Relaxed surfaces of Hf3ZrC2 (R-3m)

Miller indices refer to the conventional cell with roughly a = 6.5 Å, c = 16.0 Å. A slab's termination, or an adsorbate's site, needn't be the most stable one. Unless it was free, the lattice is the bulk crystal's, which may come from another functional.

A (31-42) slab (28 C, 42 Hf and 14 Zr atoms), relaxed in r2SCAN+rVV10 with the first 37 atoms held:
84
Lattice="6.5405 0 0 -0.0786 19.654 0 0 0 28.0857" pbc="T T F"
Hf 1.607 2.691 11.986
Hf 4.894 2.81 12.028
Hf 1.568 12.465 12.138
C 3.192 17.464 12.083
C 6.462 17.464 12.083
Hf 4.855 12.583 12.18
Hf 0.001 19.599 12.839
Zr 3.141 19.62 12.846
C 4.876 4.907 12.856
Zr -0.008 9.848 12.866
Hf 3.132 9.868 12.873
C 4.837 14.734 12.856
Hf 4.819 16.885 13.532
C 3.211 12.003 13.629
C 6.482 12.003 13.629
Hf 1.565 17.003 13.574
Hf 4.858 7.004 13.684
Hf 1.604 7.122 13.726
Zr 3.282 4.387 14.412
Hf 6.422 4.408 14.419
C 1.586 9.273 14.402
Hf 3.291 14.138 14.385
Zr 6.431 14.159 14.392
C 1.547 19.1 14.402
Hf 1.568 11.424 15.078
Hf 4.855 11.542 15.12
Hf 1.607 1.543 15.23
C 3.231 6.543 15.175
C 6.501 6.543 15.175
Hf 4.894 1.661 15.272
C 4.876 3.812 15.948
Hf 0.04 8.678 15.931
Zr 3.18 8.698 15.938
C 4.837 13.639 15.948
Zr -0.048 18.58 15.957
Hf 3.093 18.601 15.965
Hf 4.858 5.963 16.624
Hf 1.595 9.203 7.694
Hf 4.866 9.154 7.672
Zr 3.296 6.62 8.241
Hf 6.433 6.641 8.289
Hf 1.617 3.709 9.068
Hf 4.894 3.861 9.103
C 3.236 8.728 9.093
C 6.498 8.722 9.109
Zr 3.154 10.911 9.741
Zr 0.064 1.127 9.751
Hf 3.16 1.154 9.797
C 4.876 5.994 9.779
Hf 0.042 10.862 9.759
C 3.253 3.277 10.542
C 6.522 3.268 10.531
Hf 4.854 8.131 10.516
Hf 1.61 8.276 10.56
Hf 4.823 17.924 10.618
Hf 1.565 18.053 10.641
C 1.624 0.54 11.308
Hf 3.325 5.406 11.3
Zr 6.474 5.419 11.312
C 1.589 10.395 11.307
Zr 3.289 15.299 11.278
Hf 6.357 15.329 11.32
C 3.247 1.079 16.724
C 6.522 1.088 16.738
Hf 1.602 6.073 16.68
Hf 1.57 15.845 16.72
Hf 4.816 15.783 16.694
C 1.596 8.085 17.208
Hf 3.318 3.222 17.497
Zr 6.453 3.25 17.547
Zr 3.296 13.047 17.54
Hf 6.365 13.104 17.513
C 1.551 18.008 17.504
Hf 1.61 0.5 18.173
Hf 4.886 0.618 18.232
C 3.193 15.279 18.225
C 6.466 15.286 18.207
C 4.861 2.638 18.787
C 4.862 12.842 18.99
Hf 0.015 17.406 19.036
Zr 3.105 17.428 19.086
Hf 1.552 14.786 19.589
Hf 4.835 14.81 19.592
C 1.53 16.703 20.351

A (11-23) slab (16 C, 24 Hf and 8 Zr atoms), relaxed in r2SCAN+rVV10 with the first 17 atoms held:
48
Lattice="6.5405 0 0 -3.2506 10.8757 0 0 0 26.8962" pbc="T T F"
Hf 1.683 2.507 11.622
Hf 4.936 2.561 11.736
Zr 0.008 7.911 11.74
Hf 3.409 7.921 11.759
C -1.586 6.415 12.412
Hf -0.04 4.91 13.064
Zr 3.36 4.919 13.084
Hf -1.568 10.269 13.088
Hf 1.686 10.323 13.202
C 4.954 3.447 13.809
C 0.059 8.885 13.809
C 3.329 8.885 13.809
Hf -1.568 7.448 14.416
Zr 0.008 1.976 14.533
Hf 1.686 7.501 14.53
Hf 3.409 1.985 14.553
C 4.954 0.48 15.206
Hf 1.643 0.393 7.715
Hf 4.923 0.424 7.787
C 0.048 9.832 8.234
C 3.285 9.822 8.207
Zr 3.204 2.98 8.926
Hf 0.146 2.966 8.976
Hf -1.606 8.499 9.012
Hf 1.676 8.514 8.966
C 1.663 1.472 9.643
Hf 1.677 5.338 10.291
Hf -0.023 10.856 10.33
Hf -1.599 5.404 10.415
Zr -3.202 10.863 10.353
C 0.038 3.954 10.992
C 3.31 3.956 10.981
C -1.585 9.383 11.037
Hf 1.685 4.448 15.88
Hf 4.974 4.374 15.878
Zr 0.103 9.822 15.89
Hf 3.246 9.828 15.864
C 0.061 2.962 16.598
C 3.33 2.96 16.574
C 1.705 8.406 16.659
Hf 4.973 1.551 17.202
Hf 0.19 6.883 17.176
Zr 3.267 6.912 17.212
Hf 1.687 1.614 17.341
C 1.714 5.501 17.957
Hf 3.243 3.995 18.537
Zr 0.172 3.999 18.62
C 1.729 2.7 19.14

A (10-10) slab (24 C, 36 Hf and 12 Zr atoms), relaxed in r2SCAN+rVV10 with the first 30 atoms held:
72
Lattice="6.5601 0 0 0 15.9967 0 0 0 28.2562" pbc="T T F"
C 1.64 2.666 12.234
C 4.92 2.666 12.234
Hf 1.559 6.708 12.188
Hf 5.001 6.708 12.188
Hf 1.721 14.621 12.281
Hf 4.839 14.621 12.281
Hf 0 3.956 13.088
C 3.28 0 13.181
Zr 3.28 3.949 13.181
C 0 7.998 13.181
Zr 3.28 12.048 13.181
Hf 0 12.041 13.274
Hf 1.721 1.376 14.081
Hf 4.839 1.376 14.081
C 1.64 13.331 14.128
C 4.92 13.331 14.128
Hf 1.559 9.288 14.175
Hf 5.001 9.288 14.175
Hf 3.28 14.621 14.982
C 3.28 2.666 15.075
Zr 0 6.715 15.075
C 0 10.664 15.075
Zr 0 14.613 15.075
Hf 3.28 6.708 15.168
C 1.64 7.998 16.022
C 4.92 7.998 16.022
Hf 1.559 12.041 15.975
Hf 5.001 12.041 15.975
Hf 1.721 3.956 16.068
Hf 4.839 3.956 16.068
Hf 3.28 12.009 7.721
Zr 0 11.91 7.766
Hf 1.76 9.282 8.524
Hf 4.8 9.282 8.524
C 1.623 13.321 8.473
C 4.937 13.321 8.473
Zr 3.28 6.712 9.379
Hf 0 14.48 9.425
Zr 3.28 14.572 9.438
Hf 0 6.694 9.497
C 3.28 10.639 9.459
C 1.64 7.976 10.336
C 4.92 7.976 10.336
Hf 1.53 3.946 10.401
Hf 5.03 3.946 10.401
Hf 1.707 12.001 10.367
Hf 4.853 12.001 10.367
Hf 3.28 9.251 11.223
Zr 0 1.384 11.267
C 0 5.331 11.294
Zr 0 9.269 11.281
C 3.28 13.326 11.305
Hf 3.28 1.357 11.391
Hf 0 1.32 16.944
Hf 0 9.299 16.872
Zr 3.28 1.341 16.957
C 3.28 5.315 16.993
Zr 3.28 9.286 17.045
C 0 13.262 17.042
Hf 1.521 14.65 17.821
Hf 5.039 14.65 17.821
C 1.63 2.653 17.901
C 4.93 2.653 17.901
Hf 1.715 6.699 17.89
Hf 4.845 6.699 17.89
C 3.28 7.882 18.62
Hf 3.28 3.906 18.76
C 0 15.892 18.815
Zr 0 3.878 18.923
Hf 1.53 1.285 19.659
Hf 5.03 1.285 19.659
C 0 2.437 20.469

A (01-18) slab (24 C, 36 Hf and 12 Zr atoms), relaxed in r2SCAN+rVV10 with the first 30 atoms held:
72
Lattice="6.5601 0 0 0 16.0609 0 0 0 28.1934" pbc="T T F"
Hf 1.559 14.723 12.149
Hf 5.001 14.723 12.149
C 1.64 10.678 12.206
C 4.92 10.678 12.206
Hf 1.721 6.633 12.262
Hf 4.839 6.633 12.262
C 3.28 7.998 13.149
Hf 3.28 11.911 13.139
Zr 0 11.997 13.101
C 0 16.029 13.149
Zr 0 4 13.196
Hf 3.28 4.085 13.159
Hf 1.721 9.364 14.036
Hf 4.839 9.364 14.036
Hf 1.559 1.274 14.148
Hf 5.001 1.274 14.148
C 1.64 5.319 14.092
C 4.92 5.319 14.092
C 0 2.639 15.035
Hf 0 6.552 15.025
Zr 3.28 6.638 14.988
C 3.28 10.67 15.035
Hf 0 14.787 15.045
Zr 3.28 14.702 15.082
Hf 1.559 4.005 15.922
Hf 5.001 4.005 15.922
Hf 1.721 11.976 16.034
Hf 4.839 11.976 16.034
C 1.64 16.021 15.978
C 4.92 16.021 15.978
Zr 3.28 4.009 7.649
Hf 0 3.983 7.789
Hf 1.756 1.284 8.523
Hf 4.804 1.284 8.523
C 1.618 5.352 8.461
C 4.942 5.352 8.461
C 3.28 2.638 9.425
Hf 3.28 6.524 9.432
Zr 0 6.567 9.412
Zr 0 14.708 9.414
Hf 3.28 14.8 9.404
Hf 1.706 3.984 10.33
Hf 4.854 3.984 10.33
C 1.637 16.017 10.317
C 4.923 16.017 10.317
Hf 1.529 11.973 10.39
Hf 5.031 11.973 10.39
Hf 0 1.199 11.243
Zr 3.28 1.268 11.239
C 3.28 5.317 11.286
Zr 3.28 9.338 11.314
Hf 0 9.435 11.284
C 0 13.356 11.259
Zr 0 9.277 16.84
Hf 3.28 1.2 16.932
Zr 0 1.29 16.892
Hf 3.28 9.396 16.933
C 0 5.232 16.98
C 3.28 13.323 16.956
Hf 1.519 6.638 17.765
Hf 5.041 6.638 17.765
C 1.642 10.65 17.842
C 4.918 10.65 17.842
Hf 1.716 14.707 17.824
Hf 4.844 14.707 17.824
C 3.28 15.911 18.544
C 0 7.851 18.779
Hf 0 11.829 18.797
Zr 3.28 11.939 18.769
Hf 1.522 9.264 19.586
Hf 5.039 9.264 19.586
C 0 10.447 20.379

A (21-31) slab (20 C, 30 Hf and 10 Zr atoms), relaxed in r2SCAN+rVV10 with the first 26 atoms held:
60
Lattice="6.5405 0 0 3.2113 14.277 0 0 0 27.1731" pbc="T T F"
Hf 3.33 5.959 11.681
Zr 6.47 5.98 11.686
Hf 8.108 13.067 11.756
Hf 4.855 13.189 11.785
C 1.625 1.124 12.224
Hf 1.607 3.335 12.663
Hf 4.894 3.457 12.692
Zr 6.532 10.544 12.763
Hf 3.132 10.566 12.768
C 4.876 5.631 13.288
C 3.211 12.77 13.288
C 6.482 12.77 13.288
Zr 3.219 0.718 13.814
Hf 6.62 0.697 13.809
Hf 4.858 7.805 13.885
Hf 8.144 7.928 13.914
C 8.126 10.139 14.353
Hf 8.108 12.35 14.792
Hf 4.855 12.473 14.821
Zr 3.282 5.283 14.891
Hf 6.422 5.304 14.896
C 1.625 0.37 15.417
C 3.231 7.509 15.417
C 6.501 7.509 15.417
Zr 3.18 9.734 15.942
Hf 6.58 9.713 15.937
Hf 4.866 9.294 7.672
Hf 8.135 9.348 7.69
Zr 3.297 6.84 8.509
Hf 6.43 6.865 8.555
C 3.236 9.027 9.131
C 6.498 9.021 9.147
Zr 3.152 11.267 9.544
Hf 6.584 11.219 9.566
Hf 1.617 4.044 9.653
Hf 4.894 4.189 9.661
C 4.873 6.382 10.107
Hf 3.148 1.548 10.635
Zr 6.619 1.511 10.594
Hf 4.854 8.587 10.611
Hf 8.15 8.735 10.639
C 6.522 3.747 11.146
C 3.253 3.754 11.158
C 8.13 10.92 11.154
Hf 1.605 2.581 15.926
Hf 4.898 2.646 15.944
C 4.88 4.882 16.488
Hf 4.86 7.085 16.92
Hf 3.153 0.006 17.03
Hf 8.144 7.205 16.961
Zr 3.297 14.23 17.064
C 8.137 9.261 17.27
C 6.522 2.247 17.502
C 3.253 2.251 17.485
Hf 3.343 4.45 18.076
Zr 6.435 4.477 18.121
C 4.862 14.181 18.528
Hf 1.624 1.925 18.912
Hf 4.881 1.907 18.912
C 4.86 3.897 19.46

A (10-10) slab (24 C, 36 Hf and 12 Zr atoms), relaxed in r2SCAN+rVV10 with the first 36 atoms held:
72
Lattice="6.5601 0 0 0 15.9967 0 0 0 27.2627" pbc="T T F"
Hf 3.28 9.288 11.194
Zr 0 1.383 11.287
C 0 5.332 11.287
Zr 0 9.281 11.287
C 3.28 13.331 11.287
Hf 3.28 1.376 11.381
C 1.64 2.666 12.234
C 4.92 2.666 12.234
Hf 1.559 6.708 12.188
Hf 5.001 6.708 12.188
Hf 1.721 14.621 12.281
Hf 4.839 14.621 12.281
Hf 0 3.956 13.088
C 3.28 0 13.181
Zr 3.28 3.949 13.181
C 0 7.998 13.181
Zr 3.28 12.048 13.181
Hf 0 12.041 13.274
Hf 1.721 1.376 14.081
Hf 4.839 1.376 14.081
C 1.64 13.331 14.128
C 4.92 13.331 14.128
Hf 1.559 9.288 14.175
Hf 5.001 9.288 14.175
Hf 3.28 14.621 14.982
C 3.28 2.666 15.075
Zr 0 6.715 15.075
C 0 10.664 15.075
Zr 0 14.613 15.075
Hf 3.28 6.708 15.168
C 1.64 7.998 16.022
C 4.92 7.998 16.022
Hf 1.559 12.041 15.975
Hf 5.001 12.041 15.975
Hf 1.721 3.956 16.068
Hf 4.839 3.956 16.068
C 3.28 8.103 7.737
Zr 0 12.021 7.698
Hf 3.28 12.06 7.699
C 1.632 13.373 8.441
C 4.928 13.373 8.441
Hf 1.723 9.305 8.468
Hf 4.837 9.305 8.468
Zr 3.28 6.711 9.319
C 3.28 10.661 9.406
Hf 0 14.502 9.431
Zr 3.28 14.583 9.441
Hf 0 6.704 9.492
C 0 2.758 9.655
C 1.639 7.985 10.316
C 4.921 7.985 10.316
Hf 1.694 12.025 10.338
Hf 4.866 12.025 10.338
Hf 1.564 3.942 10.37
Hf 4.996 3.942 10.37
Zr 3.28 1.358 16.95
Hf 0 9.271 16.872
Hf 0 1.347 16.969
C 3.28 5.321 16.969
Zr 3.28 9.223 17.03
C 0 13.265 17.048
Hf 1.521 14.672 17.813
Hf 5.039 14.672 17.813
C 1.631 2.66 17.875
C 4.929 2.66 17.875
Hf 1.736 6.692 17.856
Hf 4.824 6.692 17.856
Hf 3.28 3.914 18.755
C 0 15.92 18.837
Zr 0 3.863 18.884
Hf 1.532 1.344 19.618
Hf 5.028 1.344 19.618

A (01-18) slab (24 C, 36 Hf and 12 Zr atoms), relaxed in r2SCAN+rVV10 with the first 36 atoms held:
72
Lattice="6.5601 0 0 0 16.0609 0 0 0 27.1942" pbc="T T F"
Hf 1.721 4.021 11.16
Hf 4.839 4.021 11.16
C 1.64 16.037 11.216
C 4.92 16.037 11.216
Hf 1.559 11.992 11.272
Hf 5.001 11.992 11.272
Hf 0 1.209 12.149
Zr 3.28 1.295 12.112
C 3.28 5.327 12.159
Hf 0 9.444 12.169
Zr 3.28 9.359 12.207
C 0 13.357 12.159
Hf 1.559 14.723 13.046
Hf 5.001 14.723 13.046
C 1.64 10.678 13.102
C 4.92 10.678 13.102
Hf 1.721 6.633 13.159
Hf 4.839 6.633 13.159
C 3.28 7.998 14.045
Hf 3.28 11.911 14.036
Zr 0 11.997 13.998
C 0 16.029 14.045
Zr 0 4 14.093
Hf 3.28 4.085 14.055
Hf 1.721 9.364 14.932
Hf 4.839 9.364 14.932
Hf 1.559 1.274 15.045
Hf 5.001 1.274 15.045
C 1.64 5.319 14.989
C 4.92 5.319 14.989
C 0 2.639 15.932
Hf 0 6.552 15.922
Zr 3.28 6.638 15.884
C 3.28 10.67 15.932
Hf 0 14.787 15.941
Zr 3.28 14.702 15.979
Hf 1.53 6.701 7.644
Hf 5.03 6.701 7.644
Zr 3.28 4.077 8.425
Hf 0 4.209 8.407
C 0 8.131 8.391
C 3.28 0.097 8.647
Hf 1.714 1.299 9.367
Hf 4.846 1.299 9.367
C 1.643 5.354 9.372
C 4.917 5.354 9.372
Hf 1.52 9.352 9.431
Hf 5.04 9.352 9.431
C 0 10.772 10.205
C 3.28 2.665 10.256
Hf 3.28 6.6 10.284
Zr 0 6.706 10.319
Zr 0 14.716 10.299
Hf 3.28 14.803 10.254
Hf 1.565 4.013 16.83
Hf 4.995 4.013 16.83
Hf 1.702 12.006 16.882
Hf 4.858 12.006 16.882
C 1.629 16.023 16.879
C 4.931 16.023 16.879
C 0 5.208 17.552
Hf 3.28 1.156 17.807
Zr 0 1.273 17.776
Zr 0 9.434 17.818
Hf 3.28 9.482 17.771
C 3.28 13.345 17.794
Hf 1.748 14.698 18.683
Hf 4.812 14.698 18.683
C 1.617 10.637 18.757
C 4.943 10.637 18.757
Hf 0 12.015 19.424
Zr 3.28 11.978 19.567

A (1 0 -1 10) slab (28 C, 42 Hf and 14 Zr atoms), relaxed in r2SCAN+rVV10 with the first 36 atoms held:
84
Lattice="6.5601 0 0 0 19.6738 0 0 0 28.04" pbc="T T F"
C 3.28 3.268 12.119
Hf 1.559 8.243 12.148
Hf 5.001 8.243 12.148
C 3.28 13.105 12.119
Hf 1.559 17.967 12.09
Hf 5.001 17.967 12.09
Zr 3.28 15.276 12.841
Hf 0 15.367 12.822
Zr 0 5.466 12.938
C 1.64 10.371 12.889
C 4.92 10.371 12.889
Hf 3.28 5.374 12.956
Hf 1.721 12.498 13.63
Hf 4.839 12.498 13.63
Hf 1.721 2.775 13.688
Hf 4.839 2.775 13.688
C 0 7.636 13.659
C 0 17.473 13.659
C 1.64 4.902 14.429
C 4.92 4.902 14.429
Zr 0 9.807 14.381
Hf 3.28 9.899 14.362
Hf 0 19.579 14.496
Zr 3.28 19.671 14.477
C 3.28 2.168 15.199
Hf 1.559 7.03 15.17
Hf 5.001 7.03 15.17
C 3.28 12.005 15.199
Hf 1.559 16.98 15.228
Hf 5.001 16.98 15.228
Zr 3.28 4.338 15.921
Hf 0 4.43 15.902
Hf 3.28 14.111 16.036
Zr 0 14.202 16.017
C 1.64 19.107 15.969
C 4.92 19.107 15.969
C 0 0.184 7.761
Zr 3.28 2.126 8.416
Hf 0 2.112 8.503
C 3.28 4.073 9.091
Hf 1.543 19.179 9.067
Hf 5.017 19.179 9.067
C 3.28 14.282 9.312
Zr 0 16.395 9.839
C 1.648 1.633 9.852
C 4.913 1.633 9.852
Hf 3.28 16.311 9.863
Hf 1.753 3.803 10.544
Hf 4.808 3.803 10.544
Hf 1.717 13.706 10.593
Hf 4.843 13.706 10.593
C 0 18.565 10.577
C 0 8.84 10.866
C 1.631 15.843 11.339
C 4.93 15.843 11.339
Zr 0 1.089 11.402
Hf 3.28 1.115 11.35
Hf 0 10.855 11.408
Zr 3.28 10.934 11.381
Hf 1.753 1.567 16.72
Hf 4.807 1.567 16.72
C 0 6.512 16.736
C 0 16.378 16.736
Hf 1.715 11.514 16.761
Hf 4.845 11.514 16.761
Hf 3.28 18.638 17.414
Hf 0 8.636 17.5
Zr 3.28 8.752 17.481
C 1.644 13.637 17.511
C 4.916 13.637 17.511
Zr 0 18.537 17.467
Hf 1.541 15.753 18.235
Hf 5.019 15.753 18.235
Hf 1.54 6.032 18.299
Hf 5.02 6.032 18.299
C 3.28 10.914 18.261
C 1.639 8.169 18.941
C 4.921 8.169 18.941
Zr 3.28 13.068 19
Hf 0 13.188 18.961
Hf 1.72 10.256 19.738
Hf 4.84 10.256 19.738
Hf 3.28 7.739 20.339
Zr 0 7.672 20.395
